Relaxed structures from a DFT study of these cases:
- atomic B on the Ni/Si-terminated NiSi(111) surface; axes b < a < c, 1.3 B atoms/nm²
- subsurface interstitial B under the Ni/Si-terminated NiSi(111) surface; axes b < a < c, 1.3 B atoms/nm²
- inward diffusion of B at the Ni/Si-terminated NiSi(111) surface; axes b < a < c, 1.3 B atoms/nm²
- outward diffusion of B at the Ni/Si-terminated NiSi(111) surface; axes b < a < c, 1.3 B atoms/nm²
- the transition state for diffusion of B into the Ni/Si-terminated NiSi(111) surface; axes b < a < c, 1.3 B atoms/nm²

They can include metastable forms, forms that only their symmetry keeps from distorting, and reference structures, such as a clean host or a free molecule. Many lattices were held, and may come from another functional. Learned potentials proposed many of the starting structures, and made any amorphous part.

A slab (1 B, 36 Ni and 40 Si atoms), relaxed in rev-vdW-DF2 with the first 26 atoms held:
77
Lattice="10.154 0 0 -0.47 7.5943 0 0 0 24.3" pbc="T T F"
Si 8.977 0.833 5.5
Si 3.665 4.63 5.5
Ni 1.128 0.699 5.714
Ni 5.97 4.496 5.714
Si 5.958 2.223 5.849
Si 0.646 6.02 5.849
Si 3.379 1.497 5.925
Si 8.221 5.294 5.925
Ni 8.209 3.022 6.06
Ni 2.897 6.819 6.06
Si 0.36 2.887 6.274
Si 5.202 6.684 6.274
Ni 7.278 0.711 7.01
Ni 1.966 4.508 7.01
Ni 4.285 3.147 7.279
Ni 9.127 6.944 7.279
Si 1.049 0.97 8.015
Si 5.891 4.768 8.015
Ni 3.354 0.836 8.229
Ni 8.196 4.633 8.229
Si 5.605 1.635 8.44
Si 8.184 2.361 8.365
Si 0.293 5.432 8.44
Si 2.872 6.158 8.365
Ni 0.281 3.159 8.575
Ni 5.123 6.956 8.575
Si 2.585 3.025 8.776
Si 7.43 6.82 8.777
Ni 4.195 4.645 9.543
Ni 9.507 0.855 9.56
Ni 6.505 3.294 9.809
Ni 1.176 7.084 9.814
Si 3.234 1.14 10.508
Si 8.089 4.935 10.53
Ni 5.559 1 10.734
Ni 0.252 4.801 10.765
Si 0.216 2.532 10.894
Si 2.503 5.561 10.946
Si 5.069 6.317 10.872
Si 7.812 1.775 10.966
Ni 2.481 3.296 11.104
Ni 7.306 7.101 11.098
Si 4.796 3.17 11.295
Si 9.619 6.971 11.348
Ni 1.519 0.997 12.021
Ni 6.386 4.819 12.056
Ni 3.374 7.261 12.232
Ni 8.693 3.458 12.295
Si 5.453 1.266 13.058
Si 0.137 5.067 13.094
Ni 7.767 1.14 13.277
Ni 2.449 4.922 13.255
Si 2.414 2.638 13.408
Si 4.672 5.765 13.431
Si 7.254 6.484 13.43
Si 9.999 1.917 13.481
Ni 4.654 3.459 13.559
Ni 9.522 7.244 13.674
Si 6.969 3.284 13.793
Si 1.699 7.116 13.76
Ni 8.54 4.943 14.515
Ni 3.763 1.143 14.554
Ni 0.735 3.55 14.839
Ni 5.546 7.424 14.883
Ni 4.507 5.116 15.621
Si 2.132 5.198 15.632
Si 7.568 1.382 15.679
Ni 9.907 1.317 15.777
Si 4.526 2.882 15.919
Si 2.093 2.095 16
Ni 6.722 3.616 15.999
Si 6.633 5.897 16.033
Ni 1.42 7.429 15.957
Si 9.482 6.635 16.088
Si 9.078 3.363 16.291
Si 3.646 7.135 16.274
B 8.308 5.126 16.692

A slab (1 B, 36 Ni and 40 Si atoms), relaxed in rev-vdW-DF2 with the first 26 atoms held:
77
Lattice="10.154 0 0 -0.47 7.5943 0 0 0 24.3" pbc="T T F"
Si 8.977 0.833 5.5
Si 3.665 4.63 5.5
Ni 1.128 0.699 5.714
Ni 5.97 4.496 5.714
Si 5.958 2.223 5.849
Si 0.646 6.02 5.849
Si 3.379 1.497 5.925
Si 8.221 5.294 5.925
Ni 8.209 3.022 6.06
Ni 2.897 6.819 6.06
Si 0.36 2.887 6.274
Si 5.202 6.684 6.274
Ni 7.278 0.711 7.01
Ni 1.966 4.508 7.01
Ni 4.285 3.147 7.279
Ni 9.127 6.944 7.279
Si 1.049 0.97 8.015
Si 5.891 4.768 8.015
Ni 3.354 0.836 8.229
Ni 8.196 4.633 8.229
Si 5.605 1.635 8.44
Si 8.184 2.361 8.365
Si 0.293 5.432 8.44
Si 2.872 6.158 8.365
Ni 0.281 3.159 8.575
Ni 5.123 6.956 8.575
Si 2.591 3.027 8.78
Si 7.427 6.82 8.78
Ni 9.5 0.848 9.545
Ni 4.201 4.652 9.557
Ni 6.504 3.29 9.808
Ni 1.183 7.089 9.809
Si 3.238 1.139 10.527
Si 8.095 4.936 10.512
Ni 5.561 1.006 10.739
Ni 0.267 4.8 10.764
Si 0.234 2.512 10.875
Si 2.519 5.585 10.944
Si 5.059 6.337 10.884
Si 7.813 1.767 10.971
Ni 2.477 3.307 11.101
Ni 7.319 7.1 11.111
Si 4.789 3.163 11.315
Si 9.636 6.969 11.314
Ni 6.361 4.81 12.01
Ni 1.555 1.012 12.075
Ni 8.7 3.467 12.247
Ni 3.393 7.267 12.289
Si 5.483 1.289 13.07
Si 0.14 5.06 13.095
Ni 2.435 4.944 13.217
Ni 7.793 1.152 13.313
Si -0.072 2.035 13.427
Si 2.445 2.679 13.447
Si 7.243 6.427 13.415
Si 4.668 5.747 13.488
Ni 4.69 3.477 13.606
Ni 9.504 7.255 13.597
Si 7.019 3.391 13.778
Si 1.699 7.114 13.832
Ni 3.783 1.181 14.57
Ni 8.627 4.961 14.592
Ni 5.565 7.396 14.848
B 9.116 0.973 14.928
Ni 0.793 3.6 14.93
Si 2.333 5.205 15.605
Si 7.264 1.505 15.674
Ni 4.702 5.212 15.748
Si 4.539 3.003 15.991
Ni 6.751 3.679 16.001
Si 7.003 5.962 16.042
Si 9.382 6.85 15.996
Ni 1.489 7.424 16.047
Si 2.27 2.15 16.12
Si 9.014 3.485 16.343
Si 3.746 7.206 16.311
Ni 0.094 1.59 16.366

A slab (1 B, 36 Ni and 40 Si atoms), relaxed in rev-vdW-DF2 with the first 26 atoms held:
77
Lattice="10.154 0 0 -0.47 7.5943 0 0 0 24.3" pbc="T T F"
Si 8.977 0.833 5.5
Si 3.665 4.63 5.5
Ni 1.128 0.699 5.714
Ni 5.97 4.496 5.714
Si 5.958 2.223 5.849
Si 0.646 6.02 5.849
Si 3.379 1.497 5.925
Si 8.221 5.294 5.925
Ni 8.209 3.022 6.06
Ni 2.897 6.819 6.06
Si 0.36 2.887 6.274
Si 5.202 6.684 6.274
Ni 7.278 0.711 7.01
Ni 1.966 4.508 7.01
Ni 4.285 3.147 7.279
Ni 9.127 6.944 7.279
Si 1.049 0.97 8.015
Si 5.891 4.768 8.015
Ni 3.354 0.836 8.229
Ni 8.196 4.633 8.229
Si 5.605 1.635 8.44
Si 8.184 2.361 8.365
Si 0.293 5.432 8.44
Si 2.872 6.158 8.365
Ni 0.281 3.159 8.575
Ni 5.123 6.956 8.575
Si 2.586 3.022 8.797
Si 7.43 6.823 8.763
Ni 4.184 4.642 9.547
Ni 9.511 0.858 9.553
Ni 6.5 3.293 9.802
Ni 1.188 7.092 9.804
Si 3.247 1.115 10.547
Si 8.126 4.946 10.488
Ni 5.565 0.993 10.757
Ni 0.271 4.81 10.761
Si 7.824 1.783 10.939
Si 0.231 2.541 10.885
Si 5.074 6.317 10.859
Si 2.505 5.573 10.979
Ni 7.33 7.105 11.071
Ni 2.491 3.31 11.151
Si 4.798 3.16 11.319
Si 9.639 6.975 11.315
Ni 1.524 1.038 12.048
Ni 6.438 4.789 11.978
Ni 8.699 3.478 12.259
Ni 3.396 7.227 12.337
Si 5.428 1.305 13.074
Si 0.147 5.079 13.102
Ni 7.728 1.131 13.215
Si 4.84 5.612 13.323
Ni 2.495 4.997 13.383
Si 7.251 6.467 13.392
Si 9.953 1.973 13.488
Si 2.365 2.691 13.481
Ni 9.45 7.278 13.603
Ni 4.644 3.402 13.652
Si 6.995 3.298 13.758
Si 1.543 7.184 13.796
Ni 8.536 4.966 14.548
B 3.495 6.647 14.494
Ni 3.675 1.098 14.592
Ni 5.486 7.369 14.825
Ni 0.665 3.62 14.897
Si 7.443 1.383 15.614
Ni 4.449 5.186 15.616
Ni 9.805 1.392 15.717
Si 2.079 5.252 15.802
Ni 6.547 3.606 15.918
Si 1.969 2.093 16.049
Si 4.344 2.936 16.012
Si 6.813 5.872 16.001
Si 9.191 6.748 15.989
Ni 1.227 7.434 16.024
Si 8.838 3.387 16.271
Si 3.595 7.235 16.604

A slab (1 B, 36 Ni and 40 Si atoms), relaxed in rev-vdW-DF2 with the first 26 atoms held:
77
Lattice="10.154 0 0 -0.47 7.5943 0 0 0 24.3" pbc="T T F"
Si 8.977 0.833 5.5
Si 3.665 4.63 5.5
Ni 1.128 0.699 5.714
Ni 5.97 4.496 5.714
Si 5.958 2.223 5.849
Si 0.646 6.02 5.849
Si 3.379 1.497 5.925
Si 8.221 5.294 5.925
Ni 8.209 3.022 6.06
Ni 2.897 6.819 6.06
Si 0.36 2.887 6.274
Si 5.202 6.684 6.274
Ni 7.278 0.711 7.01
Ni 1.966 4.508 7.01
Ni 4.285 3.147 7.279
Ni 9.127 6.944 7.279
Si 1.049 0.97 8.015
Si 5.891 4.768 8.015
Ni 3.354 0.836 8.229
Ni 8.196 4.633 8.229
Si 5.605 1.635 8.44
Si 8.184 2.361 8.365
Si 0.293 5.432 8.44
Si 2.872 6.158 8.365
Ni 0.281 3.159 8.575
Ni 5.123 6.956 8.575
Si 2.583 3.021 8.775
Si 7.427 6.818 8.773
Ni 9.505 0.85 9.546
Ni 4.188 4.648 9.549
Ni 6.496 3.294 9.803
Ni 1.178 7.088 9.81
Si 3.232 1.143 10.526
Si 8.082 4.936 10.522
Ni 5.554 1.001 10.733
Ni 0.246 4.802 10.79
Si 7.806 1.763 10.94
Si 0.221 2.519 10.889
Si 2.5 5.57 10.941
Si 5.058 6.326 10.878
Ni 2.458 3.298 11.097
Ni 7.304 7.091 11.09
Si 4.784 3.173 11.312
Si 9.623 6.974 11.31
Ni 6.368 4.816 12.03
Ni 1.531 1.021 12.058
Ni 8.682 3.456 12.25
Ni 3.378 7.257 12.263
Si 5.442 1.304 13.046
Ni 7.741 1.137 13.235
Ni 2.405 4.938 13.221
Si 0.078 5.051 13.156
Si 2.382 2.679 13.439
Si 4.655 5.725 13.439
Si 7.259 6.445 13.446
Si 9.963 1.966 13.494
Ni 4.67 3.461 13.603
Ni 9.496 7.284 13.581
Si 7.021 3.368 13.778
Si 1.666 7.103 13.781
Ni 3.73 1.168 14.523
Ni 8.652 5.156 14.849
Ni 5.501 7.398 14.793
Ni 0.687 3.578 14.934
B -0.312 6.71 15.508
Si 7.508 1.353 15.615
Si 2.185 5.19 15.627
Ni 9.884 1.21 15.739
Ni 4.57 5.137 15.68
Si 2.078 2.101 16.029
Si 4.482 2.896 15.954
Ni 6.687 3.571 15.96
Si 6.723 5.87 16.039
Ni 1.442 7.428 15.98
Si 3.683 7.158 16.224
Si 8.958 3.318 16.288
Si 8.531 7.058 17.051

A slab (1 B, 36 Ni and 40 Si atoms), relaxed in rev-vdW-DF2 with the first 26 atoms held:
77
Lattice="10.154 0 0 -0.47 7.5943 0 0 0 24.3" pbc="T T F"
Si 8.977 0.833 5.5
Si 3.665 4.63 5.5
Ni 1.128 0.699 5.714
Ni 5.97 4.496 5.714
Si 5.958 2.223 5.849
Si 0.646 6.02 5.849
Si 3.379 1.497 5.925
Si 8.221 5.294 5.925
Ni 8.209 3.022 6.06
Ni 2.897 6.819 6.06
Si 0.36 2.887 6.274
Si 5.202 6.684 6.274
Ni 7.278 0.711 7.01
Ni 1.966 4.508 7.01
Ni 4.285 3.147 7.279
Ni 9.127 6.944 7.279
Si 1.049 0.97 8.015
Si 5.891 4.768 8.015
Ni 3.354 0.836 8.229
Ni 8.196 4.633 8.229
Si 5.605 1.635 8.44
Si 8.184 2.361 8.365
Si 0.293 5.432 8.44
Si 2.872 6.158 8.365
Ni 0.281 3.159 8.575
Ni 5.123 6.956 8.575
Si 2.588 3.039 8.808
Si 7.432 6.825 8.785
Ni 4.188 4.669 9.549
Ni 9.51 0.857 9.561
Ni 6.525 3.297 9.8
Ni 1.165 7.077 9.819
Si 3.192 1.083 10.437
Si 8.111 4.95 10.529
Ni 5.566 1.024 10.77
Ni 0.27 4.804 10.794
Si 0.236 2.531 10.91
Si 5.084 6.344 10.893
Si 7.833 1.78 10.95
Si 2.515 5.586 10.967
Ni 7.333 7.102 11.119
Ni 2.519 3.289 11.197
Si 4.859 3.288 11.274
Si 9.651 7.008 11.358
Ni 1.591 1.077 12.145
Ni 6.4 4.837 12.074
Ni 8.691 3.476 12.285
Ni 3.382 7.325 12.289
B 3.685 1.846 12.363
Si 0.108 5.088 13.134
Si 5.554 1.213 13.182
Ni 7.792 1.151 13.242
Ni 2.439 5.002 13.256
Si 4.679 5.763 13.496
Si 7.249 6.483 13.469
Si 9.952 1.994 13.571
Si 2.216 2.812 13.636
Ni 4.606 3.452 13.57
Ni 9.491 7.296 13.635
Si 6.966 3.318 13.799
Si 1.632 7.075 13.845
Ni 3.66 1.208 14.46
Ni 8.535 4.957 14.589
Ni 5.544 7.392 14.945
Ni 0.635 3.637 15.044
Si 7.51 1.379 15.692
Si 2.179 5.21 15.719
Ni 4.536 5.182 15.719
Ni 9.855 1.366 15.796
Si 4.363 2.956 15.999
Ni 6.596 3.583 15.988
Si 9.254 6.72 15.995
Ni 1.31 7.414 16.019
Si 6.858 5.853 16.065
Si 2.041 2.081 16.152
Si 3.583 7.232 16.233
Si 8.858 3.374 16.353

A slab (1 B, 36 Ni and 40 Si atoms), relaxed in rev-vdW-DF2 with the first 26 atoms held:
77
Lattice="10.154 0 0 -0.47 7.5943 0 0 0 24.3" pbc="T T F"
Si 8.977 0.833 5.5
Si 3.665 4.63 5.5
Ni 1.128 0.699 5.714
Ni 5.97 4.496 5.714
Si 5.958 2.223 5.849
Si 0.646 6.02 5.849
Si 3.379 1.497 5.925
Si 8.221 5.294 5.925
Ni 8.209 3.022 6.06
Ni 2.897 6.819 6.06
Si 0.36 2.887 6.274
Si 5.202 6.684 6.274
Ni 7.278 0.711 7.01
Ni 1.966 4.508 7.01
Ni 4.285 3.147 7.279
Ni 9.127 6.944 7.279
Si 1.049 0.97 8.015
Si 5.891 4.768 8.015
Ni 3.354 0.836 8.229
Ni 8.196 4.633 8.229
Si 5.605 1.635 8.44
Si 8.184 2.361 8.365
Si 0.293 5.432 8.44
Si 2.872 6.158 8.365
Ni 0.281 3.159 8.575
Ni 5.123 6.956 8.575
Si 2.589 3.021 8.783
Si 7.417 6.801 8.773
Ni 9.483 0.801 9.529
Ni 4.198 4.641 9.565
Ni 6.501 3.294 9.807
Ni 1.176 7.093 9.82
Si 3.259 1.129 10.532
Si 8.11 4.923 10.534
Si 0.2 2.472 10.739
Ni 5.58 1.007 10.772
Ni 0.301 4.794 10.826
Si 2.556 5.612 10.917
Si 5.088 6.318 10.902
Si 7.834 1.787 10.958
Ni 2.464 3.308 11.131
Ni 7.323 7.09 11.104
Si 4.815 3.179 11.348
Si 9.642 7.007 11.355
Ni 1.548 1.087 12.077
Ni 6.412 4.815 12.06
Ni 8.806 3.47 12.304
Ni 3.401 7.261 12.296
B 0.883 3.279 12.562
Si 5.476 1.272 13.105
Ni 7.759 1.131 13.222
Ni 2.394 4.918 13.193
Si 0.101 5.237 13.162
Si 2.637 2.636 13.517
Si 4.676 5.766 13.539
Si 7.258 6.463 13.452
Ni 4.761 3.491 13.642
Si 9.871 1.918 13.697
Ni 9.526 7.308 13.668
Si 7.076 3.33 13.806
Si 1.717 7.173 13.821
Ni 8.611 4.997 14.648
Ni 3.836 1.141 14.659
Ni 0.809 3.627 14.831
Ni 5.63 7.424 14.907
Si 2.323 5.207 15.63
Si 7.633 1.411 15.663
Ni 4.698 5.186 15.775
Ni 10.036 1.413 15.873
Si 4.563 2.951 16.031
Ni 6.764 3.625 15.994
Ni 1.454 7.405 16.025
Si 2.151 2.12 16.076
Si 6.959 5.932 16.071
Si 9.381 6.757 16.068
Si 9.052 3.418 16.353
Si 3.732 7.161 16.377

A slab (1 B, 36 Ni and 40 Si atoms), relaxed in rev-vdW-DF2 with the first 26 atoms held:
77
Lattice="10.154 0 0 -0.47 7.5943 0 0 0 24.3" pbc="T T F"
Si 8.977 0.833 5.5
Si 3.665 4.63 5.5
Ni 1.128 0.699 5.714
Ni 5.97 4.496 5.714
Si 5.958 2.223 5.849
Si 0.646 6.02 5.849
Si 3.379 1.497 5.925
Si 8.221 5.294 5.925
Ni 8.209 3.022 6.06
Ni 2.897 6.819 6.06
Si 0.36 2.887 6.274
Si 5.202 6.684 6.274
Ni 7.278 0.711 7.01
Ni 1.966 4.508 7.01
Ni 4.285 3.147 7.279
Ni 9.127 6.944 7.279
Si 1.049 0.97 8.015
Si 5.891 4.768 8.015
Ni 3.354 0.836 8.229
Ni 8.196 4.633 8.229
Si 5.605 1.635 8.44
Si 8.184 2.361 8.365
Si 0.293 5.432 8.44
Si 2.872 6.158 8.365
Ni 0.281 3.159 8.575
Ni 5.123 6.956 8.575
Si 2.578 3.015 8.764
Si 7.423 6.804 8.769
Ni 9.531 0.818 9.527
Ni 4.187 4.666 9.528
Ni 1.178 7.092 9.813
Ni 6.504 3.27 9.886
Si 3.235 1.134 10.531
Si 8.087 4.962 10.51
Ni 5.588 1.031 10.832
Si 7.906 1.678 10.847
Ni 0.23 4.778 10.763
Si 0.196 2.506 10.889
Si 2.472 5.56 10.932
Si 5.043 6.315 10.907
Ni 2.393 3.289 11.104
Ni 7.284 7.048 11.119
Si 4.632 3.24 11.25
Si 9.626 6.948 11.333
Ni 1.506 1.009 12.058
Ni 6.361 4.77 12.077
B 6.419 2.652 12.182
Ni 8.595 3.416 12.246
Ni 3.335 7.233 12.263
Si 0.096 5.056 13.083
Si 5.347 1.104 13.188
Ni 7.669 1.18 13.189
Ni 2.406 4.931 13.231
Si 2.395 2.663 13.441
Si 9.95 1.968 13.519
Si 4.641 5.751 13.542
Si 7.231 6.479 13.466
Ni 4.694 3.444 13.591
Ni 9.484 7.282 13.613
Si 1.652 7.122 13.809
Si 7.064 3.444 14.013
Ni 8.609 5.02 14.624
Ni 3.705 1.193 14.655
Ni 0.737 3.632 14.89
Ni 5.597 7.405 14.956
Si 2.263 5.201 15.638
Si 7.592 1.393 15.669
Ni 9.96 1.4 15.755
Ni 4.643 5.18 15.766
Si 4.489 2.958 15.992
Si 9.337 6.776 16.011
Ni 1.403 7.424 16.003
Si 2.054 2.134 16.06
Ni 6.707 3.614 16.149
Si 6.936 5.91 16.115
Si 9.006 3.395 16.327
Si 3.662 7.161 16.35

A slab (1 B, 36 Ni and 40 Si atoms), relaxed in rev-vdW-DF2 with the first 26 atoms held:
77
Lattice="10.154 0 0 -0.47 7.5943 0 0 0 24.3" pbc="T T F"
Si 8.977 0.833 5.5
Si 3.665 4.63 5.5
Ni 1.128 0.699 5.714
Ni 5.97 4.496 5.714
Si 5.958 2.223 5.849
Si 0.646 6.02 5.849
Si 3.379 1.497 5.925
Si 8.221 5.294 5.925
Ni 8.209 3.022 6.06
Ni 2.897 6.819 6.06
Si 0.36 2.887 6.274
Si 5.202 6.684 6.274
Ni 7.278 0.711 7.01
Ni 1.966 4.508 7.01
Ni 4.285 3.147 7.279
Ni 9.127 6.944 7.279
Si 1.049 0.97 8.015
Si 5.891 4.768 8.015
Ni 3.354 0.836 8.229
Ni 8.196 4.633 8.229
Si 5.605 1.635 8.44
Si 8.184 2.361 8.365
Si 0.293 5.432 8.44
Si 2.872 6.158 8.365
Ni 0.281 3.159 8.575
Ni 5.123 6.956 8.575
Si 2.6 3.03 8.786
Si 7.434 6.83 8.792
Ni 9.52 0.846 9.625
Ni 4.202 4.657 9.565
Ni 6.467 3.331 9.792
Ni 1.213 7.085 9.8
Si 3.232 1.146 10.534
Si 8.105 4.904 10.534
Ni 5.543 0.999 10.761
Si 0.348 2.572 10.807
Ni 0.297 4.769 10.766
Si 7.687 1.808 10.889
Si 5.098 6.332 10.898
Si 2.548 5.586 10.965
Ni 2.507 3.311 11.147
Ni 7.394 7.119 11.162
Si 4.803 3.191 11.346
Si 9.716 6.818 11.294
B 9.417 1.157 11.943
Ni 1.498 1.015 12.055
Ni 6.4 4.825 12.055
Ni 8.727 3.398 12.286
Ni 3.389 7.277 12.291
Si 5.457 1.295 13.095
Si 0.157 5.056 13.12
Ni 7.782 1.142 13.239
Ni 2.458 4.955 13.266
Si 2.412 2.677 13.469
Si 4.684 5.781 13.519
Si 7.239 6.436 13.487
Ni 9.504 7.312 13.55
Ni 4.692 3.488 13.624
Si 9.989 2.038 13.782
Si 7.02 3.352 13.821
Si 1.705 7.14 13.823
Ni 3.775 1.199 14.595
Ni 8.629 4.989 14.619
Ni 5.637 7.443 14.896
Ni 0.797 3.676 14.998
Si 7.618 1.428 15.677
Si 2.318 5.249 15.676
Ni 4.677 5.207 15.75
Ni 10 1.405 15.916
Si 4.533 2.968 15.991
Ni 6.744 3.635 16.016
Si 9.424 6.746 15.955
Ni 1.463 7.447 16.02
Si 2.16 2.14 16.104
Si 6.963 5.926 16.066
Si 3.738 7.219 16.306
Si 9.007 3.433 16.4

A slab (1 B, 36 Ni and 40 Si atoms), relaxed in rev-vdW-DF2 with the first 26 atoms held:
77
Lattice="10.154 0 0 -0.47 7.5943 0 0 0 24.3" pbc="T T F"
Si 8.977 0.833 5.5
Si 3.665 4.63 5.5
Ni 1.128 0.699 5.714
Ni 5.97 4.496 5.714
Si 5.958 2.223 5.849
Si 0.646 6.02 5.849
Si 3.379 1.497 5.925
Si 8.221 5.294 5.925
Ni 8.209 3.022 6.06
Ni 2.897 6.819 6.06
Si 0.36 2.887 6.274
Si 5.202 6.684 6.274
Ni 7.278 0.711 7.01
Ni 1.966 4.508 7.01
Ni 4.285 3.147 7.279
Ni 9.127 6.944 7.279
Si 1.049 0.97 8.015
Si 5.891 4.768 8.015
Ni 3.354 0.836 8.229
Ni 8.196 4.633 8.229
Si 5.605 1.635 8.44
Si 8.184 2.361 8.365
Si 0.293 5.432 8.44
Si 2.872 6.158 8.365
Ni 0.281 3.159 8.575
Ni 5.123 6.956 8.575
Si 2.585 3.021 8.774
Si 7.428 6.819 8.781
Ni 4.193 4.647 9.548
Ni 9.502 0.853 9.555
Ni 6.497 3.293 9.804
Ni 1.176 7.09 9.812
Si 3.234 1.136 10.518
Si 8.082 4.938 10.525
Ni 5.557 1.002 10.738
Ni 0.248 4.803 10.736
Si 0.22 2.527 10.89
Si 2.505 5.569 10.939
Si 5.063 6.323 10.88
Si 7.81 1.775 10.962
Ni 2.473 3.293 11.095
Ni 7.309 7.1 11.109
Si 4.793 3.175 11.312
Si 9.625 6.984 11.341
Ni 6.377 4.817 12.044
Ni 1.531 1.019 12.053
Ni 8.7 3.46 12.277
Ni 3.385 7.254 12.257
Si 0.138 5.076 13.043
Si 5.476 1.277 13.057
Ni 2.439 4.921 13.225
Ni 7.769 1.144 13.276
Si 2.428 2.665 13.425
Si 7.248 6.475 13.446
Si 9.987 1.941 13.493
Si 4.678 5.749 13.473
Ni 4.687 3.474 13.586
Ni 9.527 7.26 13.651
Si 7.004 3.331 13.797
Si 1.696 7.105 13.779
Ni 3.758 1.146 14.499
Ni 8.602 4.969 14.538
Ni 0.708 3.585 14.855
Ni 5.521 7.395 14.872
Si 7.482 1.463 15.642
Si 2.227 5.149 15.583
Ni 4.535 5.138 15.722
Ni 9.85 1.405 15.754
Si 4.468 2.865 15.928
Si 2.038 1.935 15.99
Ni 6.696 3.627 15.99
Si 6.819 5.887 16.03
Ni 1.201 7.239 15.969
B 0.133 5.167 16.097
Si 9.05 6.789 16.121
Si 3.568 7.193 16.246
Si 9.035 3.521 16.447

A slab (1 B, 36 Ni and 40 Si atoms), relaxed in rev-vdW-DF2 with the first 26 atoms held:
77
Lattice="10.154 0 0 -0.47 7.5943 0 0 0 24.3" pbc="T T F"
Si 8.977 0.833 5.5
Si 3.665 4.63 5.5
Ni 1.128 0.699 5.714
Ni 5.97 4.496 5.714
Si 5.958 2.223 5.849
Si 0.646 6.02 5.849
Si 3.379 1.497 5.925
Si 8.221 5.294 5.925
Ni 8.209 3.022 6.06
Ni 2.897 6.819 6.06
Si 0.36 2.887 6.274
Si 5.202 6.684 6.274
Ni 7.278 0.711 7.01
Ni 1.966 4.508 7.01
Ni 4.285 3.147 7.279
Ni 9.127 6.944 7.279
Si 1.049 0.97 8.015
Si 5.891 4.768 8.015
Ni 3.354 0.836 8.229
Ni 8.196 4.633 8.229
Si 5.605 1.635 8.44
Si 8.184 2.361 8.365
Si 0.293 5.432 8.44
Si 2.872 6.158 8.365
Ni 0.281 3.159 8.575
Ni 5.123 6.956 8.575
Si 2.586 3.019 8.77
Si 7.429 6.822 8.777
Ni 9.509 0.852 9.549
Ni 4.193 4.646 9.557
Ni 6.486 3.294 9.812
Ni 1.189 7.085 9.809
Si 3.251 1.134 10.513
Si 8.078 4.937 10.519
Ni 0.244 4.806 10.743
Ni 5.566 1.01 10.761
Si 7.822 1.783 10.94
Si 0.21 2.533 10.881
Si 5.073 6.321 10.882
Si 2.5 5.561 10.97
Ni 2.465 3.3 11.086
Ni 7.32 7.102 11.1
Si 9.632 6.972 11.316
Si 4.787 3.183 11.354
Ni 1.524 1.016 12.02
Ni 6.382 4.809 12.054
Ni 8.7 3.471 12.269
Ni 3.392 7.239 12.256
Si 5.474 1.268 13.075
Si 0.159 5.079 13.071
Ni 7.767 1.151 13.226
Ni 2.481 4.936 13.317
Si 2.437 2.633 13.357
Si 7.287 6.471 13.425
Si 10.008 2.003 13.507
Si 4.732 5.774 13.472
Ni 9.53 7.301 13.599
Ni 4.654 3.458 13.695
Si 7.015 3.323 13.802
Si 1.688 7.132 13.765
Ni 3.773 1.098 14.496
Ni 8.629 4.984 14.566
Ni 0.822 3.661 14.904
Ni 5.612 7.378 14.888
B 3.014 3.851 15.208
Si 7.622 1.392 15.611
Ni 9.975 1.434 15.731
Ni 4.527 5.15 15.707
Si 2.013 5.47 15.817
Ni 6.756 3.622 15.994
Si 6.915 5.882 16.038
Si 9.294 6.798 15.954
Ni 1.366 7.528 15.964
Si 2.168 2.111 16.055
Si 4.647 2.733 16.072
Si 9.026 3.423 16.298
Si 3.741 7.304 16.332

A slab (1 B, 36 Ni and 40 Si atoms), relaxed in rev-vdW-DF2 with the first 26 atoms held:
77
Lattice="10.154 0 0 -0.47 7.5943 0 0 0 24.3" pbc="T T F"
Si 8.977 0.833 5.5
Si 3.665 4.63 5.5
Ni 1.128 0.699 5.714
Ni 5.97 4.496 5.714
Si 5.958 2.223 5.849
Si 0.646 6.02 5.849
Si 3.379 1.497 5.925
Si 8.221 5.294 5.925
Ni 8.209 3.022 6.06
Ni 2.897 6.819 6.06
Si 0.36 2.887 6.274
Si 5.202 6.684 6.274
Ni 7.278 0.711 7.01
Ni 1.966 4.508 7.01
Ni 4.285 3.147 7.279
Ni 9.127 6.944 7.279
Si 1.049 0.97 8.015
Si 5.891 4.768 8.015
Ni 3.354 0.836 8.229
Ni 8.196 4.633 8.229
Si 5.605 1.635 8.44
Si 8.184 2.361 8.365
Si 0.293 5.432 8.44
Si 2.872 6.158 8.365
Ni 0.281 3.159 8.575
Ni 5.123 6.956 8.575
Si 2.585 3.023 8.775
Si 7.427 6.819 8.774
Ni 9.508 0.85 9.547
Ni 4.189 4.65 9.555
Ni 6.493 3.291 9.805
Ni 1.188 7.09 9.805
Si 3.245 1.136 10.524
Si 8.08 4.935 10.521
Ni 0.247 4.801 10.74
Ni 5.563 0.997 10.761
Si 7.82 1.773 10.935
Si 0.223 2.531 10.877
Si 5.06 6.314 10.896
Si 2.493 5.569 10.971
Ni 2.467 3.305 11.102
Ni 7.309 7.093 11.095
Si 4.789 3.172 11.315
Si 9.628 6.97 11.307
Ni 1.527 1.022 12.034
Ni 6.378 4.801 12.044
Ni 8.696 3.453 12.267
Ni 3.374 7.248 12.281
Si 5.446 1.245 13.081
Si 0.142 5.087 13.056
Ni 7.735 1.13 13.219
Ni 2.448 4.952 13.312
Si 2.406 2.668 13.422
Si 7.239 6.455 13.427
Si 9.973 1.942 13.459
Si 4.687 5.736 13.493
Ni 4.665 3.448 13.598
Ni 9.498 7.266 13.594
Si 6.993 3.307 13.784
Si 1.663 7.134 13.778
Ni 3.742 1.137 14.538
Ni 8.592 4.959 14.54
Ni 0.704 3.608 14.804
Ni 5.568 7.335 14.92
Si 7.585 1.356 15.611
Ni 9.945 1.371 15.705
Ni 4.485 5.054 15.74
Si 2.062 5.35 15.728
Si 4.757 2.705 15.902
Si 2.022 2.075 16.038
Ni 6.791 3.612 15.989
Si 6.927 5.867 16.03
Si 9.335 6.722 15.952
Ni 1.381 7.453 16
Si 9.026 3.371 16.261
Si 3.688 7.275 16.319
B 3.042 3.765 16.399
